Relaxed structures from a DFT study of these cases:
- Co on Al's site in CuAl2 (I4/mcm)
- Co on Cu's site in CuAl2 (I4/mcm)

They can include metastable forms and reference structures, such as a clean host or a free molecule. Learned potentials proposed many of the starting structures, and made any amorphous part.

A periodic cell (Al128CoCu63), relaxed in r2SCAN:
192
Lattice="-12.0028 0 -9.6007 0 12.0028 -9.6007 12.0028 0 -9.6007" pbc="T T T"
Al 0.961 9.958 -26.387
Al -2.045 11.042 -26.387
Al 0.96 8.045 -24.006
Al -0.956 9.954 -23.991
Al -3.958 11.043 -24.006
Al 2.049 11.047 -23.991
Cu 0.001 6.002 -22.802
Cu -3.003 9.001 -22.804
Cu 3.002 8.999 -22.804
Al 0.95 3.959 -21.602
Al 2.049 6.954 -21.602
Al -0.958 8.049 -21.605
Al -5.048 9.954 -21.602
Al 0.958 9.959 -21.6
Al -2.043 11.045 -21.6
Al 3.954 11.045 -21.605
Al -8.043 11.053 -21.602
Cu 0 6.012 -20.402
Cu -3.002 9.001 -20.402
Cu 3.002 9.001 -20.402
Al 0.921 1.981 -19.242
Al -0.95 3.959 -19.201
Al -3.957 5.036 -19.202
Al 2.044 5.042 -19.202
Al -2.049 6.954 -19.201
Al 3.957 6.957 -19.2
Al -5.045 8.046 -19.2
Al 0.958 8.049 -19.198
Al 6.966 8.045 -19.202
Al -6.961 9.959 -19.202
Al -0.958 9.959 -19.203
Al 5.048 9.954 -19.201
Al -3.954 11.045 -19.198
Al 2.043 11.045 -19.203
Al -10.022 11.082 -19.242
Al 8.043 11.053 -19.201
Cu 0 0 -17.968
Cu -2.988 2.979 -18.012
Cu 2.979 2.988 -18.012
Cu -6.001 6.001 -18.001
Cu -0.001 6.002 -18.001
Cu 6.001 6.001 -18.001
Cu -9.015 9.024 -18.012
Cu -3.002 8.999 -17.999
Cu 3.003 9.001 -17.999
Cu 9.024 9.015 -18.012
Al 2.045 0.961 -16.786
Al -0.961 2.045 -16.786
Al -5.039 3.955 -16.806
Al 0.954 3.955 -16.808
Al 6.956 3.955 -16.798
Al -8.048 5.047 -16.798
Al -2.047 5.041 -16.807
Al 3.955 5.039 -16.806
Al -3.955 6.956 -16.798
Al 2.046 6.953 -16.799
Al 8.047 6.963 -16.806
Al -6.963 8.047 -16.806
Al -0.96 8.045 -16.797
Al 5.047 8.048 -16.798
Al -5.049 9.957 -16.799
Al 0.956 9.954 -16.812
Al 6.962 9.955 -16.807
Al -8.048 11.049 -16.808
Al -2.049 11.047 -16.812
Al 3.958 11.043 -16.797
Cu 0 0 -15.592
Cu -3.004 2.998 -15.605
Cu 2.998 3.004 -15.605
Cu -6.001 6.001 -15.601
Cu -0.003 6.001 -15.601
Cu 6.001 6.001 -15.601
Cu -8.999 9.005 -15.605
Cu -3.004 9.005 -15.597
Cu 2.998 8.999 -15.597
Cu 9.005 8.999 -15.605
Cu 6.001 12 -15.601
Al -2.049 0.956 -14.39
Al 3.958 0.96 -14.405
Al -5.049 2.046 -14.403
Al 0.956 2.049 -14.39
Al 6.962 2.047 -14.395
Al -6.963 3.955 -14.397
Al -0.96 3.958 -14.405
Al 5.047 3.955 -14.404
Al -9.955 5.041 -14.395
Al -3.955 5.047 -14.404
Al 2.046 5.049 -14.403
Al 8.047 5.039 -14.397
Al -8.048 6.956 -14.404
Al -2.047 6.962 -14.395
Al 3.955 6.963 -14.397
Al 9.957 6.953 -14.403
Al -5.039 8.047 -14.397
Al 0.954 8.048 -14.394
Al 6.956 8.048 -14.404
Al -6.953 9.957 -14.403
Al -0.961 9.958 -14.416
Al 5.041 9.955 -14.395
Al -3.955 11.049 -14.394
Al 2.045 11.042 -14.416
Cu -6.001 -0.001 -13.201
Cu 0 0 -13.201
Cu 6.001 0.001 -13.201
Cu -9.015 2.979 -13.19
Cu -3.002 3.003 -13.203
Cu 3.003 3.002 -13.203
Cu 9.024 2.988 -13.19
Cu -6.001 6.001 -13.201
Cu -0.001 6.001 -13.201
Cu 6.001 6.001 -13.201
Cu -2.988 9.024 -13.19
Cu 2.979 9.015 -13.19
Al 8.043 0.95 -12.001
Al -3.954 0.958 -12.005
Al 2.043 0.958 -11.999
Al -6.961 2.044 -12.001
Al -0.958 2.043 -11.999
Al 5.048 2.049 -12.001
Al -5.045 3.957 -12.002
Al 0.958 3.954 -12.005
Al 6.966 3.957 -12
Al -8.045 5.036 -12
Al -2.049 5.048 -12.001
Al 3.957 5.045 -12.002
Al 9.959 5.042 -12.001
Al -3.957 6.966 -12
Al 2.044 6.961 -12.001
Al 8.046 6.957 -12.002
Al -6.957 8.046 -12.002
Al -0.95 8.043 -12.001
Al 5.036 8.045 -12
Al -5.042 9.959 -12.001
Al 0.921 10.022 -11.961
Al -1.981 11.082 -11.961
Cu -5.991 0 -10.801
Cu 0 0 -10.801
Cu 5.991 0 -10.801
Cu -9.005 2.998 -10.801
Cu -3.002 3.002 -10.801
Cu 3.002 3.002 -10.801
Cu 9.005 2.998 -10.801
Cu -6.001 6.001 -10.801
Cu 0 5.991 -10.801
Cu 6.001 6.001 -10.801
Cu -2.998 9.005 -10.801
Cu 2.998 9.005 -10.801
Al -8.043 0.95 -9.601
Al 10.022 0.921 -9.641
Al -2.043 0.958 -9.603
Al 3.954 0.958 -9.597
Al -5.048 2.049 -9.6
Al 0.958 2.043 -9.603
Al 6.961 2.044 -9.601
Al -6.966 3.957 -9.602
Al -0.958 3.954 -9.597
Al 5.045 3.957 -9.599
Al -3.957 5.045 -9.599
Al 2.049 5.048 -9.6
Al -2.044 6.961 -9.601
Al 3.957 6.966 -9.602
Al 0.95 8.043 -9.601
Al -0.921 10.022 -9.641
Cu -6.001 0.001 -8.401
Cu 0 0 -8.4
Cu 6.001 -0.001 -8.401
Cu -3.003 3.002 -8.399
Cu 3.002 3.003 -8.399
Cu 0.001 6.001 -8.401
Al -3.958 0.96 -7.196
Al 2.049 0.956 -7.211
Al 8.048 0.954 -7.207
Al -6.962 2.047 -7.206
Al -0.956 2.049 -7.211
Al 5.049 2.046 -7.198
Al 0.96 3.958 -7.196
Al -2.046 5.049 -7.198
Al 2.047 6.962 -7.206
Al -0.954 8.048 -7.207
Cu -6.001 0.003 -6
Cu 0 0 -6.01
Cu -2.998 3.004 -5.996
Cu 3.004 2.998 -5.996
Cu 0.003 6.001 -6
Al -2.045 0.961 -4.816
Al 3.955 0.954 -4.794
Al 0.961 2.045 -4.816
Al -0.954 3.955 -4.794
Cu 0 0 -3.634
Al 1.981 0.921 -2.36
Al -0.921 1.981 -2.36
Co 0 0 -1.2

A periodic cell (Al127CoCu64, net moment 1.6 μB), relaxed in r2SCAN:
192
Lattice="-12.0028 0 -9.6007 0 12.0028 -9.6007 12.0028 0 -9.6007" pbc="T T T"
Al 0.958 8.051 -24.012
Al -0.951 9.96 -24.012
Al -3.958 11.045 -24.007
Al 2.045 11.047 -24.008
Cu 0.002 6.009 -22.807
Cu -2.993 9.004 -22.807
Cu 2.998 9.004 -22.804
Cu -6.011 11.995 -22.801
Cu 0.002 12 -22.804
Al 0.958 3.97 -21.602
Al -2.041 5.049 -21.602
Al -3.953 6.961 -21.602
Al 2.042 6.961 -21.602
Al -0.953 8.049 -21.602
Al 5.038 8.044 -21.602
Al -5.032 9.96 -21.602
Al 0.955 9.957 -21.602
Al -2.041 11.044 -21.602
Al 3.958 11.046 -21.602
Cu 0.002 6.009 -20.396
Cu -2.993 9.004 -20.396
Cu 2.998 9.004 -20.399
Cu -6.011 11.995 -20.402
Cu 0.002 12 -20.399
Al -10.029 10.975 -19.328
Al 0.948 2.043 -19.204
Al -0.957 3.967 -19.197
Al -3.953 5.049 -19.199
Al 2.043 5.044 -19.196
Al -2.04 6.962 -19.193
Al 3.955 6.959 -19.198
Al -5.035 8.045 -19.197
Al 6.956 8.048 -19.203
Al 0.958 8.051 -19.192
Al -6.959 9.951 -19.204
Al -0.951 9.96 -19.192
Al 5.043 9.96 -19.199
Al -3.958 11.045 -19.196
Al 2.045 11.047 -19.195
Al 8.044 11.045 -19.208
Cu 0.002 0.003 -18.012
Cu -3.001 3.003 -17.999
Cu 2.997 2.992 -18.005
Cu -5.999 6.001 -17.999
Cu 0.003 6.011 -17.988
Cu 6.001 6.002 -18.003
Cu -8.999 9.004 -18.012
Cu -2.992 9.005 -17.988
Cu 3.003 9.002 -17.994
Cu 9.023 9.009 -18.018
Cu -6.01 11.999 -18.005
Cu 5.999 12.002 -17.998
Al 2.043 0.951 -16.809
Al -0.955 2.046 -16.803
Al -5.045 3.957 -16.798
Al 0.955 3.962 -16.795
Al -2.041 5.049 -16.792
Al 3.957 5.041 -16.802
Al -3.953 6.962 -16.792
Al 2.049 6.964 -16.786
Al 8.05 6.962 -16.81
Al -6.956 8.047 -16.803
Al 5.047 8.047 -16.8
Al -0.942 8.06 -16.785
Al -11.025 9.979 -16.824
Al -5.04 9.957 -16.795
Al 0.977 9.979 -16.778
Al 6.963 9.957 -16.807
Al -8.052 11.046 -16.809
Al 3.951 11.046 -16.794
Al -2.038 11.051 -16.786
Al 9.965 11.051 -16.817
Cu 0 0.002 -15.609
Cu -3 3 -15.6
Cu 2.999 2.998 -15.604
Cu -6.002 6.002 -15.6
Cu 0.006 6.022 -15.585
Cu 6.004 6.001 -15.603
Cu -9 9.002 -15.609
Cu -2.98 9.009 -15.585
Cu 3.003 9.004 -15.59
Cu 9.011 9.005 -15.615
Cu -6.004 12.002 -15.604
Cu 5.993 11.999 -15.597
Al -2.043 0.955 -14.405
Al 3.957 0.956 -14.404
Al -5.052 2.042 -14.399
Al 0.958 2.042 -14.404
Al 6.957 2.043 -14.405
Al -6.96 3.95 -14.399
Al -0.955 3.955 -14.4
Al 5.044 3.956 -14.405
Al -9.96 5.044 -14.406
Al -3.962 5.04 -14.397
Al 2.043 5.043 -14.395
Al 8.05 5.049 -14.404
Al -8.048 6.959 -14.405
Al -2.05 6.952 -14.382
Al 3.962 6.953 -14.398
Al 9.963 6.962 -14.41
Al -5.047 8.048 -14.4
Al 6.968 8.045 -14.406
Al -6.96 9.96 -14.404
Al 5.044 9.951 -14.399
Al -3.959 11.045 -14.395
Al 0.972 8.077 -14.338
Al -0.925 9.974 -14.338
Al 1.973 10.975 -14.275
Cu 6.002 0.001 -13.202
Cu -9.01 2.991 -13.2
Cu -3.004 2.993 -13.2
Cu 3.001 3.001 -13.202
Cu 8.997 3.007 -13.203
Cu -6.009 5.998 -13.2
Cu -0.006 5.994 -13.197
Cu 6.008 5.996 -13.203
Cu -3.008 8.996 -13.197
Cu 3.028 8.975 -13.188
Al -3.964 0.95 -12.001
Al 2.044 0.957 -12.001
Al 8.051 0.955 -12.001
Al -6.968 2.034 -12.001
Al -0.958 2.038 -12.001
Al 5.045 2.045 -12.001
Al 11.04 2.07 -12.001
Al -5.055 3.947 -12.001
Al 0.953 3.951 -12.001
Al 6.957 3.957 -12.001
Al -8.052 5.038 -12.001
Al -2.049 5.041 -12.001
Al 3.956 5.05 -12.001
Al -3.961 6.953 -12.001
Al 2.033 6.971 -12.001
Al 5.071 8.04 -12.001
Al -0.912 8.09 -12.001
Co 0.83 9.832 -12.001
Al -5.051 9.955 -12.001
Al -2.031 11.035 -12.001
Al 3.934 11.022 -12.001
Cu 6.002 0.001 -10.8
Cu -9.01 2.991 -10.802
Cu -3.004 2.993 -10.802
Cu 3.001 3.001 -10.8
Cu 8.997 3.007 -10.799
Cu -6.009 5.998 -10.802
Cu -0.006 5.994 -10.805
Cu 6.008 5.996 -10.799
Cu -3.008 8.996 -10.805
Cu 3.028 8.975 -10.814
Al 0.972 8.077 -9.664
Al -0.925 9.974 -9.664
Al -8.091 0.911 -9.607
Al -2.043 0.955 -9.597
Al 3.957 0.956 -9.598
Al 9.953 0.961 -9.604
Al -5.052 2.042 -9.603
Al 0.958 2.042 -9.598
Al 6.957 2.043 -9.597
Al -6.96 3.95 -9.603
Al -0.955 3.955 -9.602
Al 5.044 3.956 -9.597
Al -3.962 5.04 -9.605
Al 2.043 5.043 -9.607
Al -2.05 6.952 -9.62
Al 3.962 6.953 -9.604
Cu 0 0.002 -8.393
Cu -3 3 -8.402
Cu 2.999 2.998 -8.398
Cu 0.006 6.022 -8.417
Al -3.961 0.956 -7.202
Al 2.043 0.951 -7.193
Al 8.042 0.956 -7.2
Al -6.961 2.041 -7.21
Al -0.955 2.046 -7.199
Al 5.041 2.041 -7.191
Al -5.045 3.957 -7.203
Al 0.955 3.962 -7.207
Al -2.041 5.049 -7.21
Al 3.957 5.041 -7.2
Al 2.049 6.964 -7.216
Al -0.942 8.06 -7.217
Cu 0.002 0.003 -5.99
Cu -3.001 3.003 -6.002
Cu 2.997 2.992 -5.997
Cu 0.003 6.011 -6.014
Al 3.912 0.911 -4.794
Al -2.049 0.961 -4.797
Al 0.948 2.043 -4.798
Al -0.957 3.967 -4.805
Cu -0.027 0.027 -3.588
Al 2.02 0.933 -2.4
Cu -0.027 0.027 -1.213
